Relaxed structures from a DFT study of these cases:
- a 2-atom Mo cluster on bare rutile TiO2(110)
- a single Mo adatom on bare rutile TiO2(110)
- a 3-atom Mo cluster on bare rutile TiO2(110)
- a 4-atom Mo cluster on bare rutile TiO2(110)
- a 5-atom Mo cluster on bare rutile TiO2(110)
- a 6-atom Mo cluster on bare rutile TiO2(110)

They can include metastable forms and reference structures, such as a clean host or a free molecule. Learned potentials proposed many of the starting structures, and made any amorphous part.

A slab (H12Mo5O78Ti36), relaxed in rev-vdW-DF2 with the first 54 atoms held:
131
Lattice="10.9719 0 0 3.3121 10.4601 0 0 0 28.6" pbc="T T F"
H 0.693 0.504 2
H 3.074 2.247 2
H 5.455 3.991 2
H 7.836 5.734 2
H 10.216 7.477 2
H 12.597 9.221 2
H 6.2 1.511 2.433
O 2.484 1.582 2.391
O 4.865 3.325 2.391
H 8.581 3.255 2.433
H 10.962 4.998 2.433
O 7.245 5.068 2.391
H 2.371 6.741 2.433
O 9.626 6.812 2.391
H 4.751 8.485 2.433
O 12.007 8.555 2.391
H 7.132 10.228 2.433
O 3.415 10.298 2.391
O 6.676 0.872 3.001
O 9.057 2.615 3.001
O 11.438 4.358 3.001
O 2.846 6.102 3.001
O 5.227 7.845 3.001
O 7.608 9.588 3.001
Ti 0 0 4.27
Ti 5.486 0 4.27
O 9.032 0.152 4.27
O 4.321 1.591 4.27
Ti 2.381 1.743 4.27
Ti 7.867 1.743 4.27
O 11.413 1.895 4.27
O 6.701 3.335 4.27
Ti 4.761 3.487 4.27
Ti 10.247 3.487 4.27
O 2.821 3.639 4.27
O 9.082 5.078 4.27
Ti 1.656 5.23 4.27
Ti 7.142 5.23 4.27
O 5.202 5.382 4.27
O 11.463 6.822 4.27
Ti 4.037 6.973 4.27
Ti 9.523 6.973 4.27
O 7.583 7.125 4.27
O 2.871 8.565 4.27
Ti 6.417 8.717 4.27
Ti 11.903 8.717 4.27
O 9.964 8.869 4.27
O 5.252 10.308 4.27
O 6.676 0.872 5.538
O 9.057 2.615 5.538
O 11.438 4.358 5.538
O 2.846 6.102 5.538
O 5.227 7.845 5.538
O 7.608 9.588 5.538
O 2.386 1.72 6.314
O 4.772 3.467 6.322
O 7.166 5.219 6.317
O 9.553 6.968 6.316
O 11.941 8.718 6.32
O 3.319 10.439 6.321
Ti 8.389 6.123 7.438
Ti 1.139 0.813 7.536
Ti 6.674 0.867 7.518
Ti 3.506 2.546 7.514
Ti 9.084 2.614 7.531
Ti 5.944 4.332 7.452
Ti 2.859 6.076 7.518
Ti 5.251 7.846 7.53
Ti 10.821 7.903 7.543
O 8.618 0.721 7.611
O 4.738 1.017 7.576
O 11.013 2.462 7.6
O 7.122 2.776 7.574
O 2.42 4.184 7.564
O 9.51 4.52 7.584
O 4.816 5.925 7.56
O 11.9 6.249 7.583
O 7.199 7.675 7.571
O 3.308 7.972 7.624
O 9.569 9.432 7.57
O 5.692 9.729 7.612
Ti 11.456 4.364 7.704
Ti 7.639 9.577 7.701
Ti 13.098 9.572 7.665
O 3.33 10.456 8.842
O 2.424 1.759 8.888
O 4.794 3.494 8.888
O 7.163 5.229 8.899
O 9.524 6.957 8.89
O 11.883 8.685 8.881
O 6.581 0.898 9.583
O 9.049 2.688 9.579
O 2.87 5.967 9.583
O 5.32 7.779 9.577
O 11.456 4.423 9.662
O 7.701 9.55 9.661
Ti 7.721 1.774 10.674
Ti 4.808 3.498 10.664
Ti 7.168 5.227 10.664
Ti 4.046 6.793 10.674
Ti 9.531 6.957 10.665
O 8.993 0.131 10.783
Ti 2.5 1.807 10.783
O 11.458 1.926 10.787
O 2.863 8.503 10.781
O 5.318 10.31 10.783
Ti 3.327 10.447 10.828
Ti 10.163 3.547 10.903
Ti 6.474 8.588 10.899
O 4.418 1.665 11.064
O 6.732 3.376 11.06
O 2.944 3.677 11.07
O 9.066 5.094 11.113
O 5.274 5.368 11.065
O 11.383 6.738 11.098
O 7.617 7.073 11.118
Ti 11.843 8.649 11.071
O 9.883 8.787 11.102
Ti 1.645 5.191 11.158
Ti 8.782 10.43 11.157
O 6.959 0.805 12.147
O 2.891 6.361 12.147
O 9.239 2.489 12.212
O 11.588 4.074 12.239
O 5.185 8.027 12.21
O 7.403 9.788 12.238
Mo 9.169 0.418 12.767
Mo 11.46 1.806 12.777
Mo 3.189 8.581 12.767
Mo 5.206 10.344 12.774
Mo 12.035 8.788 13.687

A slab (H12Mo5O78Ti36), relaxed in PBEsol with the first 54 atoms held:
131
Lattice="10.9719 0 0 3.3121 10.4601 0 0 0 28.6" pbc="T T F"
H 0.693 0.504 2
H 3.074 2.247 2
H 5.455 3.991 2
H 7.836 5.734 2
H 10.216 7.477 2
H 12.597 9.221 2
H 6.2 1.511 2.433
O 2.484 1.582 2.391
O 4.865 3.325 2.391
H 8.581 3.255 2.433
H 10.962 4.998 2.433
O 7.245 5.068 2.391
H 2.371 6.741 2.433
O 9.626 6.812 2.391
H 4.751 8.485 2.433
O 12.007 8.555 2.391
H 7.132 10.228 2.433
O 3.415 10.298 2.391
O 6.676 0.872 3.001
O 9.057 2.615 3.001
O 11.438 4.358 3.001
O 2.846 6.102 3.001
O 5.227 7.845 3.001
O 7.608 9.588 3.001
Ti 0 0 4.27
Ti 5.486 0 4.27
O 9.032 0.152 4.27
O 4.321 1.591 4.27
Ti 2.381 1.743 4.27
Ti 7.867 1.743 4.27
O 11.413 1.895 4.27
O 6.701 3.335 4.27
Ti 4.761 3.487 4.27
Ti 10.247 3.487 4.27
O 2.821 3.639 4.27
O 9.082 5.078 4.27
Ti 1.656 5.23 4.27
Ti 7.142 5.23 4.27
O 5.202 5.382 4.27
O 11.463 6.822 4.27
Ti 4.037 6.973 4.27
Ti 9.523 6.973 4.27
O 7.583 7.125 4.27
O 2.871 8.565 4.27
Ti 6.417 8.717 4.27
Ti 11.903 8.717 4.27
O 9.964 8.869 4.27
O 5.252 10.308 4.27
O 6.676 0.872 5.538
O 9.057 2.615 5.538
O 11.438 4.358 5.538
O 2.846 6.102 5.538
O 5.227 7.845 5.538
O 7.608 9.588 5.538
O 2.402 1.733 6.303
O 4.77 3.467 6.305
O 7.152 5.212 6.314
O 9.543 6.962 6.313
O 11.933 8.713 6.313
O 3.344 10.458 6.304
Ti 8.328 6.077 7.441
Ti 10.755 7.854 7.441
Ti 5.903 4.305 7.48
Ti 11.451 4.35 7.522
O 9.493 4.514 7.542
O 11.886 6.268 7.542
O 7.187 7.662 7.531
O 9.581 9.415 7.53
Ti 7.624 9.575 7.521
Ti 13.176 9.631 7.479
O 8.645 0.711 7.55
Ti 1.244 0.89 7.551
Ti 6.703 0.859 7.585
O 4.761 1.014 7.586
O 11.001 2.455 7.573
Ti 3.555 2.582 7.553
Ti 9.054 2.612 7.586
O 7.117 2.759 7.562
O 2.423 4.208 7.573
O 4.797 5.928 7.551
Ti 2.859 6.11 7.586
Ti 5.24 7.822 7.586
O 3.305 8.003 7.562
O 5.68 9.722 7.586
O 2.396 1.738 8.794
O 4.802 3.5 8.855
O 7.171 5.236 8.869
O 9.537 6.968 8.871
O 11.903 8.701 8.868
O 14.273 10.436 8.854
O 11.387 4.439 9.496
O 7.695 9.481 9.496
O 6.777 0.817 9.583
O 8.992 2.645 9.584
O 2.849 6.181 9.582
O 5.26 7.741 9.584
Ti 7.178 5.236 10.64
Ti 9.539 6.965 10.638
Ti 11.899 8.693 10.639
O 4.383 1.604 10.724
O 11.383 1.863 10.726
Ti 4.87 3.544 10.737
Ti 10.177 3.544 10.741
O 2.874 3.666 10.726
Ti 12.608 5.324 10.742
Ti 6.472 8.603 10.741
O 5.234 10.261 10.723
Ti 8.903 10.384 10.741
Ti 14.209 10.383 10.736
Ti 2.397 1.734 10.767
O 8.989 0.07 11.042
O 6.778 3.396 11.038
O 9.102 5.113 11.046
O 5.305 5.407 11.043
O 11.435 6.821 11.045
O 2.802 8.519 11.037
Ti 7.884 1.734 11.124
Ti 4.054 6.964 11.124
O 7.643 7.105 11.051
O 9.976 8.814 11.05
O 11.612 4.132 12.034
O 7.465 9.794 12.034
O 6.47 0.998 12.133
O 9.296 2.469 12.134
O 2.924 5.839 12.133
O 5.18 8.089 12.134
Mo 4.222 1.415 12.746
Mo 11.544 2.05 12.746
Mo 2.645 3.568 12.747
Mo 5.46 10.357 12.745
Mo 2.398 1.733 14.31

A slab (H12Mo5O78Ti36), relaxed in rev-vdW-DF2 with the first 54 atoms held:
131
Lattice="10.9719 0 0 3.3121 10.4601 0 0 0 28.6" pbc="T T F"
H 0.693 0.504 2
H 3.074 2.247 2
H 5.455 3.991 2
H 7.836 5.734 2
H 10.216 7.477 2
H 12.597 9.221 2
H 6.2 1.511 2.433
O 2.484 1.582 2.391
O 4.865 3.325 2.391
H 8.581 3.255 2.433
H 10.962 4.998 2.433
O 7.245 5.068 2.391
H 2.371 6.741 2.433
O 9.626 6.812 2.391
H 4.751 8.485 2.433
O 12.007 8.555 2.391
H 7.132 10.228 2.433
O 3.415 10.298 2.391
O 6.676 0.872 3.001
O 9.057 2.615 3.001
O 11.438 4.358 3.001
O 2.846 6.102 3.001
O 5.227 7.845 3.001
O 7.608 9.588 3.001
Ti 0 0 4.27
Ti 5.486 0 4.27
O 9.032 0.152 4.27
O 4.321 1.591 4.27
Ti 2.381 1.743 4.27
Ti 7.867 1.743 4.27
O 11.413 1.895 4.27
O 6.701 3.335 4.27
Ti 4.761 3.487 4.27
Ti 10.247 3.487 4.27
O 2.821 3.639 4.27
O 9.082 5.078 4.27
Ti 1.656 5.23 4.27
Ti 7.142 5.23 4.27
O 5.202 5.382 4.27
O 11.463 6.822 4.27
Ti 4.037 6.973 4.27
Ti 9.523 6.973 4.27
O 7.583 7.125 4.27
O 2.871 8.565 4.27
Ti 6.417 8.717 4.27
Ti 11.903 8.717 4.27
O 9.964 8.869 4.27
O 5.252 10.308 4.27
O 6.676 0.872 5.538
O 9.057 2.615 5.538
O 11.438 4.358 5.538
O 2.846 6.102 5.538
O 5.227 7.845 5.538
O 7.608 9.588 5.538
O 2.401 1.732 6.32
O 4.77 3.467 6.318
O 7.152 5.211 6.325
O 9.543 6.962 6.324
O 11.933 8.712 6.324
O 3.344 10.457 6.317
Ti 5.908 4.305 7.496
Ti 11.448 4.353 7.534
Ti 8.328 6.079 7.465
Ti 10.753 7.854 7.465
Ti 7.623 9.577 7.533
Ti 13.175 9.626 7.496
O 8.644 0.707 7.574
Ti 1.245 0.891 7.577
Ti 6.703 0.859 7.623
O 4.758 1.015 7.605
O 11.004 2.453 7.593
Ti 3.553 2.581 7.578
Ti 9.058 2.609 7.622
O 7.118 2.761 7.586
O 2.423 4.205 7.593
O 9.494 4.515 7.563
O 4.8 5.927 7.574
Ti 2.861 6.105 7.622
O 11.885 6.267 7.563
O 7.189 7.662 7.551
Ti 5.239 7.822 7.623
O 3.302 8.002 7.586
O 9.58 9.413 7.55
O 5.68 9.725 7.605
O 2.395 1.739 8.841
O 4.799 3.498 8.889
O 7.172 5.236 8.903
O 9.537 6.968 8.908
O 11.901 8.699 8.902
O 14.275 10.438 8.889
O 11.39 4.434 9.532
O 7.692 9.485 9.531
O 6.763 0.818 9.618
O 9.005 2.642 9.619
O 2.847 6.167 9.618
O 5.263 7.753 9.618
Ti 7.179 5.236 10.682
Ti 9.539 6.964 10.685
Ti 11.898 8.692 10.682
O 4.385 1.603 10.796
Ti 2.397 1.733 10.831
O 11.382 1.862 10.8
Ti 4.869 3.542 10.771
Ti 10.185 3.544 10.791
O 2.875 3.667 10.801
Ti 12.604 5.316 10.792
Ti 6.475 8.61 10.791
O 5.234 10.259 10.796
Ti 8.894 10.381 10.791
Ti 14.211 10.383 10.771
O 8.99 0.073 11.087
O 6.778 3.392 11.081
O 9.103 5.11 11.099
O 5.302 5.407 11.087
O 11.438 6.82 11.099
O 7.641 7.106 11.104
O 2.805 8.518 11.08
O 9.976 8.816 11.105
Ti 7.884 1.733 11.194
Ti 4.053 6.962 11.194
O 11.604 4.143 12.092
O 7.474 9.782 12.091
O 6.483 0.989 12.206
O 9.282 2.479 12.206
O 2.919 5.855 12.206
O 5.185 8.073 12.206
Mo 4.231 1.423 12.843
Mo 11.54 2.043 12.846
Mo 2.655 3.571 12.847
Mo 5.453 10.352 12.843
Mo 2.4 1.73 14.422

A slab (H12Mo6O78Ti36, net moment 2 μB), relaxed in r2SCAN+rVV10 with the first 54 atoms held:
132
Lattice="10.9719 0 0 3.3121 10.4601 0 0 0 28.6" pbc="T T F"
H 0.693 0.504 2
H 3.074 2.247 2
H 5.455 3.991 2
H 7.836 5.734 2
H 10.216 7.477 2
H 12.597 9.221 2
H 6.2 1.511 2.433
O 2.484 1.582 2.391
O 4.865 3.325 2.391
H 8.581 3.255 2.433
H 10.962 4.998 2.433
O 7.245 5.068 2.391
H 2.371 6.741 2.433
O 9.626 6.812 2.391
H 4.751 8.485 2.433
O 12.007 8.555 2.391
H 7.132 10.228 2.433
O 3.415 10.298 2.391
O 6.676 0.872 3.001
O 9.057 2.615 3.001
O 11.438 4.358 3.001
O 2.846 6.102 3.001
O 5.227 7.845 3.001
O 7.608 9.588 3.001
Ti 0 0 4.27
Ti 5.486 0 4.27
O 9.032 0.152 4.27
O 4.321 1.591 4.27
Ti 2.381 1.743 4.27
Ti 7.867 1.743 4.27
O 11.413 1.895 4.27
O 6.701 3.335 4.27
Ti 4.761 3.487 4.27
Ti 10.247 3.487 4.27
O 2.821 3.639 4.27
O 9.082 5.078 4.27
Ti 1.656 5.23 4.27
Ti 7.142 5.23 4.27
O 5.202 5.382 4.27
O 11.463 6.822 4.27
Ti 4.037 6.973 4.27
Ti 9.523 6.973 4.27
O 7.583 7.125 4.27
O 2.871 8.565 4.27
Ti 6.417 8.717 4.27
Ti 11.903 8.717 4.27
O 9.964 8.869 4.27
O 5.252 10.308 4.27
O 6.676 0.872 5.538
O 9.057 2.615 5.538
O 11.438 4.358 5.538
O 2.846 6.102 5.538
O 5.227 7.845 5.538
O 7.608 9.588 5.538
O 2.415 1.74 6.299
O 4.77 3.459 6.294
O 7.158 5.223 6.301
O 9.534 6.949 6.314
O 11.935 8.707 6.308
O 3.339 10.441 6.308
Ti 10.729 7.825 7.439
O 8.656 0.706 7.523
Ti 1.276 0.9 7.5
Ti 6.677 0.852 7.527
O 11.012 2.457 7.537
Ti 9.081 2.596 7.531
Ti 5.923 4.305 7.498
O 9.493 4.499 7.548
Ti 8.299 6.052 7.483
O 11.888 6.259 7.539
O 9.566 9.409 7.512
Ti 13.141 9.611 7.46
O 4.765 1.004 7.592
Ti 3.583 2.615 7.584
O 7.137 2.75 7.563
O 2.407 4.205 7.577
Ti 11.443 4.355 7.557
O 4.799 5.954 7.56
Ti 2.87 6.108 7.558
O 7.178 7.672 7.553
O 3.307 7.999 7.561
Ti 7.62 9.553 7.556
O 5.686 9.72 7.558
Ti 5.235 7.839 7.655
O 2.37 1.682 8.81
O 4.778 3.534 8.777
O 7.161 5.244 8.866
O 9.546 6.986 8.86
O 11.922 8.707 8.853
O 3.333 10.426 8.881
O 6.794 0.735 9.495
O 9.121 2.569 9.542
O 11.361 4.414 9.518
O 7.647 9.478 9.54
O 2.837 6.19 9.551
O 5.237 7.859 9.629
O 2.81 3.672 10.643
Ti 9.564 7.019 10.639
Ti 11.94 8.69 10.641
O 4.369 1.537 10.65
Ti 7.952 1.584 10.731
O 6.795 3.313 10.722
Ti 4.823 3.468 10.74
Ti 7.219 5.287 10.72
Ti 12.582 5.3 10.718
Ti 3.289 10.356 10.687
Ti 2.372 1.753 10.805
Ti 8.79 10.305 10.758
Ti 10.155 3.534 10.897
O 11.32 1.837 10.989
O 9.127 5.159 11.02
O 11.45 6.812 11.039
Ti 4.004 6.979 11.032
Ti 6.384 8.637 11.036
O 9.06 0.101 11.092
O 5.317 5.421 11.051
O 7.67 7.146 11.062
O 2.854 8.513 11.138
O 10.004 8.846 11.053
O 5.18 10.249 11.187
O 6.578 1.082 12.068
O 8.964 2.713 12.127
O 11.588 4.174 12.082
O 2.946 5.798 12.116
O 7.58 9.819 12.114
O 5.265 7.771 12.187
Mo 4.579 1.788 12.679
Mo 2.718 3.519 12.689
Mo 6.779 3.164 12.762
Mo 11.636 2.141 13.045
Mo 5.048 4.651 12.994
Mo 2.328 0.685 13.126

A slab (H12Mo6O78Ti36), relaxed in r2SCAN+rVV10 with the first 54 atoms held:
132
Lattice="10.9719 0 0 3.3121 10.4601 0 0 0 28.6" pbc="T T F"
H 0.693 0.504 2
H 3.074 2.247 2
H 5.455 3.991 2
H 7.836 5.734 2
H 10.216 7.477 2
H 12.597 9.221 2
H 6.2 1.511 2.433
O 2.484 1.582 2.391
O 4.865 3.325 2.391
H 8.581 3.255 2.433
H 10.962 4.998 2.433
O 7.245 5.068 2.391
H 2.371 6.741 2.433
O 9.626 6.812 2.391
H 4.751 8.485 2.433
O 12.007 8.555 2.391
H 7.132 10.228 2.433
O 3.415 10.298 2.391
O 6.676 0.872 3.001
O 9.057 2.615 3.001
O 11.438 4.358 3.001
O 2.846 6.102 3.001
O 5.227 7.845 3.001
O 7.608 9.588 3.001
Ti 0 0 4.27
Ti 5.486 0 4.27
O 9.032 0.152 4.27
O 4.321 1.591 4.27
Ti 2.381 1.743 4.27
Ti 7.867 1.743 4.27
O 11.413 1.895 4.27
O 6.701 3.335 4.27
Ti 4.761 3.487 4.27
Ti 10.247 3.487 4.27
O 2.821 3.639 4.27
O 9.082 5.078 4.27
Ti 1.656 5.23 4.27
Ti 7.142 5.23 4.27
O 5.202 5.382 4.27
O 11.463 6.822 4.27
Ti 4.037 6.973 4.27
Ti 9.523 6.973 4.27
O 7.583 7.125 4.27
O 2.871 8.565 4.27
Ti 6.417 8.717 4.27
Ti 11.903 8.717 4.27
O 9.964 8.869 4.27
O 5.252 10.308 4.27
O 6.676 0.872 5.538
O 9.057 2.615 5.538
O 11.438 4.358 5.538
O 2.846 6.102 5.538
O 5.227 7.845 5.538
O 7.608 9.588 5.538
O 2.414 1.739 6.309
O 4.795 3.472 6.309
O 7.162 5.204 6.31
O 9.531 6.951 6.31
O 11.914 8.68 6.312
O 3.358 10.45 6.311
Ti 13.115 9.576 7.399
O 8.645 0.691 7.49
Ti 1.288 0.917 7.481
Ti 6.7 0.862 7.545
O 11.03 2.445 7.532
Ti 9.068 2.59 7.542
O 2.427 4.205 7.527
Ti 5.958 4.368 7.548
Ti 2.836 6.093 7.527
O 11.879 6.24 7.541
O 7.171 7.679 7.527
Ti 5.253 7.85 7.531
Ti 10.654 7.781 7.481
O 9.565 9.407 7.532
O 5.69 9.743 7.541
O 4.758 0.999 7.578
Ti 3.665 2.633 7.57
O 7.142 2.744 7.579
Ti 11.473 4.331 7.556
O 9.525 4.489 7.579
O 4.788 5.957 7.573
Ti 8.307 6.025 7.571
O 3.292 8 7.558
Ti 7.628 9.555 7.554
O 4.747 3.491 8.82
O 7.155 5.254 8.82
O 2.396 1.726 8.882
O 9.547 6.963 8.882
O 11.925 8.724 8.858
O 3.311 10.45 8.858
O 6.781 0.768 9.502
O 9.134 2.49 9.5
O 11.537 4.315 9.549
O 2.751 6.122 9.528
O 5.246 7.948 9.531
O 7.629 9.488 9.546
O 5.169 5.438 10.632
Ti 3.97 7.065 10.573
Ti 11.928 8.732 10.617
Ti 14.272 10.449 10.617
O 4.366 1.553 10.718
Ti 10.348 3.349 10.687
O 9.116 5.031 10.717
Ti 8.901 10.324 10.688
Ti 2.403 1.636 10.775
O 6.737 3.297 10.824
Ti 4.768 3.489 10.824
Ti 7.149 5.232 10.824
Ti 9.629 6.928 10.775
Ti 7.912 1.686 10.939
O 11.426 1.812 11.005
Ti 12.58 5.247 11.046
O 2.865 8.585 10.965
Ti 6.418 8.77 11.045
O 10.049 8.839 11.005
O 9.082 0.095 11.058
O 11.528 6.893 11.056
O 5.175 10.275 11.057
O 2.698 3.527 11.164
O 7.737 7.218 11.163
O 6.588 0.946 12.049
O 9.024 2.728 12.047
O 11.258 4.439 12.103
O 3.019 5.98 12.066
O 5.305 7.651 12.071
O 7.596 9.791 12.1
Mo 4.574 1.584 12.739
Mo 9.023 4.842 12.739
Mo 5.114 5.514 12.661
Mo 6.465 3.67 12.893
Mo 3.462 3.503 13.103
Mo 7.53 6.482 13.102

A slab (H12Mo6O78Ti36, net moment 2 μB), relaxed in r2SCAN+rVV10 with the first 54 atoms held:
132
Lattice="10.9719 0 0 3.3121 10.4601 0 0 0 28.6" pbc="T T F"
H 0.693 0.504 2
H 3.074 2.247 2
H 5.455 3.991 2
H 7.836 5.734 2
H 10.216 7.477 2
H 12.597 9.221 2
H 6.2 1.511 2.433
O 2.484 1.582 2.391
O 4.865 3.325 2.391
H 8.581 3.255 2.433
H 10.962 4.998 2.433
O 7.245 5.068 2.391
H 2.371 6.741 2.433
O 9.626 6.812 2.391
H 4.751 8.485 2.433
O 12.007 8.555 2.391
H 7.132 10.228 2.433
O 3.415 10.298 2.391
O 6.676 0.872 3.001
O 9.057 2.615 3.001
O 11.438 4.358 3.001
O 2.846 6.102 3.001
O 5.227 7.845 3.001
O 7.608 9.588 3.001
Ti 0 0 4.27
Ti 5.486 0 4.27
O 9.032 0.152 4.27
O 4.321 1.591 4.27
Ti 2.381 1.743 4.27
Ti 7.867 1.743 4.27
O 11.413 1.895 4.27
O 6.701 3.335 4.27
Ti 4.761 3.487 4.27
Ti 10.247 3.487 4.27
O 2.821 3.639 4.27
O 9.082 5.078 4.27
Ti 1.656 5.23 4.27
Ti 7.142 5.23 4.27
O 5.202 5.382 4.27
O 11.463 6.822 4.27
Ti 4.037 6.973 4.27
Ti 9.523 6.973 4.27
O 7.583 7.125 4.27
O 2.871 8.565 4.27
Ti 6.417 8.717 4.27
Ti 11.903 8.717 4.27
O 9.964 8.869 4.27
O 5.252 10.308 4.27
O 6.676 0.872 5.538
O 9.057 2.615 5.538
O 11.438 4.358 5.538
O 2.846 6.102 5.538
O 5.227 7.845 5.538
O 7.608 9.588 5.538
O 2.39 1.725 6.309
O 4.781 3.474 6.308
O 7.171 5.225 6.311
O 9.555 6.977 6.306
O 11.921 8.703 6.313
O 3.32 10.433 6.303
Ti 3.571 2.585 7.447
Ti 5.986 4.364 7.443
Ti 1.149 0.815 7.471
Ti 6.685 0.848 7.518
O 4.737 1.02 7.538
O 11.005 2.444 7.525
O 2.422 4.182 7.538
Ti 11.461 4.327 7.538
O 9.516 4.509 7.539
O 4.814 5.935 7.528
Ti 2.875 6.105 7.52
Ti 8.402 6.142 7.48
O 8.628 0.724 7.572
Ti 9.067 2.635 7.55
O 7.127 2.772 7.551
O 11.897 6.228 7.588
O 7.184 7.686 7.565
Ti 10.761 7.843 7.57
O 3.309 7.983 7.583
O 9.554 9.433 7.57
Ti 7.611 9.586 7.641
Ti 13.062 9.559 7.554
O 5.679 9.73 7.576
Ti 5.253 7.834 7.651
O 0.042 0.011 8.844
O 9.513 6.949 8.85
O 11.916 8.714 8.826
O 2.409 1.74 8.861
O 4.775 3.482 8.857
O 7.145 5.224 8.862
O 6.606 0.915 9.506
O 11.447 4.234 9.547
O 2.955 6.032 9.507
O 9.074 2.706 9.554
O 5.286 7.793 9.599
O 7.586 9.615 9.597
Ti 2.419 1.743 10.639
Ti 7.818 1.833 10.604
Ti 4.771 3.475 10.634
Ti 1.716 5.109 10.589
Ti 7.14 5.215 10.64
Ti 0.095 0.042 10.715
O 9.082 0.192 10.67
O 11.455 6.765 10.657
Ti 9.471 6.909 10.745
Ti 11.922 8.71 10.809
Ti 5.407 0.025 10.898
Ti 4.132 6.911 10.901
O 2.964 8.604 10.886
O 9.901 8.81 10.899
O 11.505 1.914 11.025
O 6.69 3.334 10.99
O 2.863 3.628 10.997
O 9.015 5.036 11.025
O 7.558 7.06 11.037
O 5.311 10.348 11.022
O 4.34 1.631 11.071
Ti 10.259 3.469 11.103
O 5.224 5.322 11.072
Ti 6.424 8.702 11.116
O 6.87 0.682 12.068
O 9.104 2.373 12.104
O 11.423 4.583 12.089
O 2.694 6.277 12.07
O 5.104 7.898 12.166
O 7.746 9.521 12.161
Mo 11.64 6.644 12.744
Mo 8.901 0.315 12.756
Mo 13.419 8.392 12.953
Mo 10.447 9.038 12.953
Mo 11.318 7.7 14.814
Mo 12.554 9.703 14.82

A slab (H12Mo6O78Ti36, net moment 2 μB), relaxed in r2SCAN+rVV10 with the first 54 atoms held:
132
Lattice="10.9719 0 0 3.3121 10.4601 0 0 0 28.6" pbc="T T F"
H 0.693 0.504 2
H 3.074 2.247 2
H 5.455 3.991 2
H 7.836 5.734 2
H 10.216 7.477 2
H 12.597 9.221 2
H 6.2 1.511 2.433
O 2.484 1.582 2.391
O 4.865 3.325 2.391
H 8.581 3.255 2.433
H 10.962 4.998 2.433
O 7.245 5.068 2.391
H 2.371 6.741 2.433
O 9.626 6.812 2.391
H 4.751 8.485 2.433
O 12.007 8.555 2.391
H 7.132 10.228 2.433
O 3.415 10.298 2.391
O 6.676 0.872 3.001
O 9.057 2.615 3.001
O 11.438 4.358 3.001
O 2.846 6.102 3.001
O 5.227 7.845 3.001
O 7.608 9.588 3.001
Ti 0 0 4.27
Ti 5.486 0 4.27
O 9.032 0.152 4.27
O 4.321 1.591 4.27
Ti 2.381 1.743 4.27
Ti 7.867 1.743 4.27
O 11.413 1.895 4.27
O 6.701 3.335 4.27
Ti 4.761 3.487 4.27
Ti 10.247 3.487 4.27
O 2.821 3.639 4.27
O 9.082 5.078 4.27
Ti 1.656 5.23 4.27
Ti 7.142 5.23 4.27
O 5.202 5.382 4.27
O 11.463 6.822 4.27
Ti 4.037 6.973 4.27
Ti 9.523 6.973 4.27
O 7.583 7.125 4.27
O 2.871 8.565 4.27
Ti 6.417 8.717 4.27
Ti 11.903 8.717 4.27
O 9.964 8.869 4.27
O 5.252 10.308 4.27
O 6.676 0.872 5.538
O 9.057 2.615 5.538
O 11.438 4.358 5.538
O 2.846 6.102 5.538
O 5.227 7.845 5.538
O 7.608 9.588 5.538
O 2.407 1.735 6.306
O 4.793 3.483 6.31
O 7.179 5.231 6.321
O 9.546 6.966 6.335
O 11.896 8.684 6.303
O 3.334 10.447 6.291
Ti 6.008 4.382 7.446
Ti 13.068 9.551 7.406
Ti 1.202 0.857 7.452
O 4.742 1.027 7.546
O 11.014 2.44 7.534
Ti 3.603 2.615 7.461
O 2.429 4.185 7.539
Ti 11.443 4.337 7.524
O 4.812 5.936 7.546
Ti 7.61 9.569 7.523
O 8.624 0.703 7.551
Ti 6.69 0.874 7.562
O 7.131 2.771 7.561
O 9.511 4.495 7.575
Ti 2.868 6.092 7.562
Ti 8.405 6.131 7.564
O 11.901 6.241 7.598
O 7.176 7.685 7.566
Ti 10.685 7.804 7.609
O 3.293 7.984 7.561
O 9.561 9.437 7.583
O 5.669 9.736 7.55
Ti 9.063 2.6 7.667
Ti 5.233 7.832 7.667
O 0.027 0.005 8.828
O 11.956 8.739 8.815
O 2.397 1.739 8.851
O 4.78 3.483 8.865
O 7.145 5.216 8.891
O 9.52 6.954 8.88
O 11.463 4.265 9.506
O 7.553 9.604 9.506
O 6.658 0.956 9.557
O 9.053 2.584 9.582
O 2.946 6.023 9.557
O 5.222 7.816 9.582
Ti 0.04 0.007 10.603
Ti 5.41 0.059 10.631
Ti 2.385 1.725 10.634
Ti 4.785 3.482 10.644
Ti 1.712 5.11 10.632
Ti 12.038 8.792 10.634
Ti 7.14 5.206 10.687
O 11.606 6.841 10.744
O 10.048 8.97 10.746
O 9.112 0.171 10.949
Ti 10.225 3.39 10.931
O 2.937 8.605 10.942
Ti 6.34 8.695 10.931
O 4.302 1.605 10.999
O 11.477 1.876 11.016
O 2.851 3.587 11.005
O 9.017 5.021 11.044
Ti 9.619 7.021 10.96
O 7.53 7.051 11.048
O 5.276 10.346 11.01
Ti 7.845 1.722 11.095
O 6.659 3.318 11.055
O 5.196 5.316 11.059
Ti 4.032 6.929 11.095
O 11.354 4.488 12.04
O 7.728 9.441 12.04
O 6.707 0.646 12.14
O 9.064 2.609 12.146
O 2.663 6.171 12.139
O 5.244 7.826 12.146
Mo 11.729 6.773 12.856
Mo 10.02 9.108 12.857
Mo 9.772 5.485 13.123
Mo 8.201 7.631 13.123
Mo 11.726 8.563 14.385
Mo 9.828 7.173 14.882
